Relaxed structures from a DFT study of the reaction C (adatom) + Si (top layer) → C (top layer) + Si (adatom) (an adatom's exchange into the top layer) on clean Si(001)-2×1, strained by +3.0% in its plane

They can include metastable forms and reference structures, such as a clean host or a free molecule. Learned potentials proposed many of the starting structures, and made any amorphous part.

A slab (CH32Si112), relaxed in r2SCAN+rVV10 with the first 64 atoms held:
145
Lattice="15.836 0 0 0 15.836 0 0 0 22.5" pbc="T T F"
H 1.98 0.826 6
H 5.939 0.826 6
H 9.898 0.826 6
H 13.857 0.826 6
H 1.98 3.134 6
H 5.939 3.134 6
H 9.898 3.134 6
H 13.857 3.134 6
H 1.98 4.785 6
H 5.939 4.785 6
H 9.898 4.785 6
H 13.857 4.785 6
H 1.98 7.093 6
H 5.939 7.093 6
H 9.898 7.093 6
H 13.857 7.093 6
H 1.98 8.743 6
H 5.939 8.743 6
H 9.898 8.743 6
H 13.857 8.743 6
H 1.98 11.052 6
H 5.939 11.052 6
H 9.898 11.052 6
H 13.857 11.052 6
H 1.98 12.703 6
H 5.939 12.703 6
H 9.898 12.703 6
H 13.857 12.703 6
H 1.98 15.011 6
H 5.939 15.011 6
H 9.898 15.011 6
H 13.857 15.011 6
Si 1.98 1.98 6.943
Si 5.939 1.98 6.943
Si 9.898 1.98 6.943
Si 13.857 1.98 6.943
Si 1.98 5.939 6.943
Si 5.939 5.939 6.943
Si 9.898 5.939 6.943
Si 13.857 5.939 6.943
Si 1.98 9.898 6.943
Si 5.939 9.898 6.943
Si 9.898 9.898 6.943
Si 13.857 9.898 6.943
Si 1.98 13.857 6.943
Si 5.939 13.857 6.943
Si 9.898 13.857 6.943
Si 13.857 13.857 6.943
Si 0 1.98 8.273
Si 3.959 1.98 8.273
Si 7.918 1.98 8.273
Si 11.877 1.98 8.273
Si 0 5.939 8.273
Si 3.959 5.939 8.273
Si 7.918 5.939 8.273
Si 11.877 5.939 8.273
Si 0 9.898 8.273
Si 3.959 9.898 8.273
Si 7.918 9.898 8.273
Si 11.877 9.898 8.273
Si 0 13.857 8.273
Si 3.959 13.857 8.273
Si 7.918 13.857 8.273
Si 11.877 13.857 8.273
Si 4.021 -0.001 9.596
Si 11.936 -0.001 9.598
Si 15.821 0 9.604
Si 3.971 3.953 9.592
Si 7.873 3.965 9.61
Si 11.885 3.963 9.61
Si 15.784 3.952 9.585
Si 4.015 7.919 9.593
Si 7.901 7.918 9.604
Si 11.925 7.921 9.606
Si 15.821 7.92 9.599
Si 3.972 11.881 9.598
Si 7.863 11.872 9.603
Si 11.886 11.874 9.61
Si 15.781 11.882 9.587
Si 7.906 15.834 9.603
Si 2.015 -0.001 10.82
Si 1.948 3.951 10.815
Si 2.01 7.919 10.818
Si 9.918 7.924 10.846
Si 9.864 11.849 10.85
Si 1.946 11.882 10.815
Si 9.933 15.829 10.825
Si 9.873 3.986 10.872
Si 13.882 0 11.038
Si 5.905 3.944 11.016
Si 13.845 3.937 11.008
Si 5.956 7.918 11.024
Si 13.881 7.923 11.026
Si 5.907 11.883 11.026
Si 13.841 11.89 11.016
Si 5.965 15.831 11.033
Si 1.979 1.977 12.107
Si 9.902 1.975 12.12
Si 1.982 5.934 12.092
Si 1.977 9.901 12.098
Si 1.98 13.857 12.105
Si 9.892 13.851 12.12
Si 9.886 5.979 12.178
Si 9.858 9.876 12.164
Si 5.935 1.973 12.415
Si 13.852 1.978 12.425
Si 5.911 5.919 12.38
Si 13.908 5.914 12.367
Si 5.929 9.906 12.397
Si 13.879 9.922 12.391
Si 5.943 13.857 12.425
Si 13.854 13.855 12.423
Si 3.832 1.876 13.623
Si 11.747 1.866 13.642
Si 0.126 2.075 13.623
Si 8.037 2.063 13.623
Si 0.144 5.828 13.608
Si 7.976 5.88 13.62
Si 11.855 5.928 13.61
Si 3.827 6.026 13.602
Si 3.831 9.807 13.604
Si 11.797 9.93 13.622
Si 0.133 10.007 13.617
Si 0.128 13.761 13.622
Si 8.041 13.766 13.648
Si 3.833 13.956 13.623
Si 11.751 13.96 13.634
Si 7.99 10.021 13.664
Si 1.009 0 14.335
Si 2.949 3.951 14.328
Si 1.002 7.919 14.314
Si 2.95 11.881 14.331
Si 10.821 11.928 14.348
Si 8.927 15.831 14.342
Si 10.859 3.93 14.353
Si 8.489 7.936 14.706
Si 11.199 7.876 14.757
Si 8.636 3.984 14.905
Si 3.226 7.917 14.94
Si 0.725 3.955 14.98
Si 0.725 11.882 14.98
Si 3.235 15.834 14.983
Si 11.159 15.828 15.012
Si 8.595 11.893 15.056
C 9.825 7.532 15.73

A slab (CH32Si112), relaxed in r2SCAN+rVV10 with the first 64 atoms held:
145
Lattice="15.836 0 0 0 15.836 0 0 0 22.5" pbc="T T F"
H 1.98 0.826 6
H 5.939 0.826 6
H 9.898 0.826 6
H 13.857 0.826 6
H 1.98 3.134 6
H 5.939 3.134 6
H 9.898 3.134 6
H 13.857 3.134 6
H 1.98 4.785 6
H 5.939 4.785 6
H 9.898 4.785 6
H 13.857 4.785 6
H 1.98 7.093 6
H 5.939 7.093 6
H 9.898 7.093 6
H 13.857 7.093 6
H 1.98 8.743 6
H 5.939 8.743 6
H 9.898 8.743 6
H 13.857 8.743 6
H 1.98 11.052 6
H 5.939 11.052 6
H 9.898 11.052 6
H 13.857 11.052 6
H 1.98 12.703 6
H 5.939 12.703 6
H 9.898 12.703 6
H 13.857 12.703 6
H 1.98 15.011 6
H 5.939 15.011 6
H 9.898 15.011 6
H 13.857 15.011 6
Si 1.98 1.98 6.943
Si 5.939 1.98 6.943
Si 9.898 1.98 6.943
Si 13.857 1.98 6.943
Si 1.98 5.939 6.943
Si 5.939 5.939 6.943
Si 9.898 5.939 6.943
Si 13.857 5.939 6.943
Si 1.98 9.898 6.943
Si 5.939 9.898 6.943
Si 9.898 9.898 6.943
Si 13.857 9.898 6.943
Si 1.98 13.857 6.943
Si 5.939 13.857 6.943
Si 9.898 13.857 6.943
Si 13.857 13.857 6.943
Si 0 1.98 8.273
Si 3.959 1.98 8.273
Si 7.918 1.98 8.273
Si 11.877 1.98 8.273
Si 0 5.939 8.273
Si 3.959 5.939 8.273
Si 7.918 5.939 8.273
Si 11.877 5.939 8.273
Si 0 9.898 8.273
Si 3.959 9.898 8.273
Si 7.918 9.898 8.273
Si 11.877 9.898 8.273
Si 0 13.857 8.273
Si 3.959 13.857 8.273
Si 7.918 13.857 8.273
Si 11.877 13.857 8.273
Si 3.99 0.007 9.613
Si 7.889 0.013 9.628
Si 11.877 0.012 9.627
Si 15.79 -0.001 9.584
Si 11.927 3.948 9.592
Si 3.988 3.951 9.569
Si 7.891 3.96 9.586
Si 15.813 3.957 9.597
Si 3.966 7.926 9.583
Si 7.886 7.913 9.605
Si 11.917 7.927 9.584
Si 15.797 7.921 9.576
Si 4.019 11.87 9.602
Si 7.903 11.869 9.611
Si 11.893 11.867 9.632
Si 15.807 11.877 9.61
Si 1.955 0.001 10.819
Si 2 3.96 10.817
Si 9.913 3.969 10.802
Si 1.952 7.923 10.817
Si 9.922 7.909 10.827
Si 2.008 11.877 10.819
Si 9.875 0.054 10.93
Si 9.88 11.822 10.904
Si 5.92 3.95 10.969
Si 13.876 3.959 11.025
Si 5.898 7.928 10.989
Si 13.869 7.927 10.99
Si 5.969 11.848 11.043
Si 13.852 15.83 11.009
Si 5.939 0.022 11.061
Si 13.861 11.872 11.051
Si 1.978 1.982 12.1
Si 1.971 5.941 12.096
Si 9.949 5.924 12.056
Si 1.986 9.899 12.105
Si 1.98 13.857 12.102
Si 9.866 2.086 12.205
Si 9.901 9.832 12.209
Si 9.887 13.837 12.153
Si 5.83 5.93 12.292
Si 5.928 2.041 12.437
Si 13.893 1.965 12.387
Si 13.89 5.961 12.367
Si 5.961 9.85 12.443
Si 13.87 9.87 12.41
Si 5.923 13.846 12.402
Si 13.866 13.872 12.416
Si 7.966 5.932 13.294
Si 0.136 1.876 13.619
Si 11.825 1.941 13.623
Si 3.818 2.096 13.622
Si 3.811 5.838 13.612
Si 0.126 6.049 13.609
Si 11.832 6.096 13.586
Si 11.801 9.737 13.649
Si 0.133 9.787 13.616
Si 3.84 9.986 13.618
Si 3.829 13.754 13.619
Si 8.004 13.856 13.616
Si 11.762 13.914 13.627
Si 0.133 13.956 13.62
Si 8.036 9.594 13.743
Si 7.984 2.258 13.758
Si 2.958 0.004 14.322
Si 8.915 0.134 14.276
Si 0.993 3.966 14.32
Si 2.944 7.918 14.323
Si 8.844 11.751 14.303
Si 1.004 11.87 14.323
Si 11.156 4.024 14.381
Si 11.099 11.827 14.47
Si 8.858 4.273 14.835
Si 9.055 7.558 14.822
Si 11.13 0.032 14.865
Si 3.214 3.968 14.98
Si 0.724 7.914 14.985
Si 3.231 11.87 14.969
Si 0.736 15.834 14.977
C 8.282 5.965 15.135
Si 11.413 7.883 15.113

A slab (CH32Si112), relaxed in r2SCAN+rVV10 with the first 64 atoms held:
145
Lattice="15.836 0 0 0 15.836 0 0 0 22.5" pbc="T T F"
H 1.98 0.826 6
H 5.939 0.826 6
H 9.898 0.826 6
H 13.857 0.826 6
H 1.98 3.134 6
H 5.939 3.134 6
H 9.898 3.134 6
H 13.857 3.134 6
H 1.98 4.785 6
H 5.939 4.785 6
H 9.898 4.785 6
H 13.857 4.785 6
H 1.98 7.093 6
H 5.939 7.093 6
H 9.898 7.093 6
H 13.857 7.093 6
H 1.98 8.743 6
H 5.939 8.743 6
H 9.898 8.743 6
H 13.857 8.743 6
H 1.98 11.052 6
H 5.939 11.052 6
H 9.898 11.052 6
H 13.857 11.052 6
H 1.98 12.703 6
H 5.939 12.703 6
H 9.898 12.703 6
H 13.857 12.703 6
H 1.98 15.011 6
H 5.939 15.011 6
H 9.898 15.011 6
H 13.857 15.011 6
Si 1.98 1.98 6.943
Si 5.939 1.98 6.943
Si 9.898 1.98 6.943
Si 13.857 1.98 6.943
Si 1.98 5.939 6.943
Si 5.939 5.939 6.943
Si 9.898 5.939 6.943
Si 13.857 5.939 6.943
Si 1.98 9.898 6.943
Si 5.939 9.898 6.943
Si 9.898 9.898 6.943
Si 13.857 9.898 6.943
Si 1.98 13.857 6.943
Si 5.939 13.857 6.943
Si 9.898 13.857 6.943
Si 13.857 13.857 6.943
Si 0 1.98 8.273
Si 3.959 1.98 8.273
Si 7.918 1.98 8.273
Si 11.877 1.98 8.273
Si 0 5.939 8.273
Si 3.959 5.939 8.273
Si 7.918 5.939 8.273
Si 11.877 5.939 8.273
Si 0 9.898 8.273
Si 3.959 9.898 8.273
Si 7.918 9.898 8.273
Si 11.877 9.898 8.273
Si 0 13.857 8.273
Si 3.959 13.857 8.273
Si 7.918 13.857 8.273
Si 11.877 13.857 8.273
Si 15.794 0.001 9.599
Si 3.999 3.967 9.608
Si 7.889 3.962 9.599
Si 11.906 3.959 9.615
Si 15.797 3.965 9.62
Si 3.971 7.918 9.588
Si 7.878 7.918 9.581
Si 11.934 7.913 9.558
Si 15.807 7.913 9.587
Si 4.011 11.872 9.596
Si 7.881 11.879 9.587
Si 11.912 11.883 9.602
Si 15.813 11.878 9.608
Si 3.99 15.832 9.616
Si 7.891 15.831 9.617
Si 11.886 15.833 9.615
Si 9.925 7.893 10.745
Si 1.987 3.964 10.842
Si 9.889 3.95 10.844
Si 1.964 7.927 10.836
Si 2.008 11.875 10.825
Si 9.883 11.906 10.813
Si 1.963 15.828 10.841
Si 9.884 15.828 10.892
Si 13.842 0.004 11.021
Si 5.958 3.984 11.036
Si 5.912 7.921 10.99
Si 13.861 7.912 10.99
Si 5.958 11.86 11.029
Si 13.861 11.882 11.035
Si 13.84 3.976 11.072
Si 5.947 15.818 11.052
Si 9.966 9.884 11.955
Si 1.956 1.984 12.121
Si 1.958 5.944 12.122
Si 9.921 5.952 12.059
Si 1.994 9.904 12.113
Si 1.986 13.847 12.114
Si 9.882 1.992 12.153
Si 9.875 13.824 12.174
Si 5.949 1.993 12.399
Si 13.836 1.968 12.429
Si 5.982 5.994 12.412
Si 13.825 5.997 12.443
Si 5.943 9.861 12.399
Si 13.884 9.868 12.368
Si 5.94 13.815 12.439
Si 13.86 13.869 12.413
Si 8.15 9.628 13.408
Si 11.759 9.82 13.482
Si 0.105 1.88 13.621
Si 11.735 1.924 13.645
Si 3.851 1.999 13.587
Si 8.014 2.084 13.644
Si 3.864 5.942 13.585
Si 11.684 6.026 13.639
Si 0.106 6.062 13.625
Si 8.132 6.259 13.557
Si 0.128 9.807 13.614
Si 3.849 10.006 13.635
Si 3.834 13.724 13.636
Si 0.125 13.934 13.617
Si 11.768 13.941 13.64
Si 8.02 13.669 13.695
C 8.712 7.971 14.21
Si 2.921 7.968 14.318
Si 10.974 11.843 14.292
Si 1.016 11.869 14.313
Si 2.94 15.785 14.308
Si 8.888 15.804 14.324
Si 0.806 3.97 14.432
Si 10.977 3.98 14.501
Si 3.097 3.972 14.633
Si 8.707 4.157 14.634
Si 10.678 8.012 14.596
Si 8.756 11.577 14.741
Si 11.107 0.003 14.903
Si 0.704 7.938 14.987
Si 3.244 11.865 15.026
Si 0.721 15.822 14.95
Si 8.886 8.724 15.987
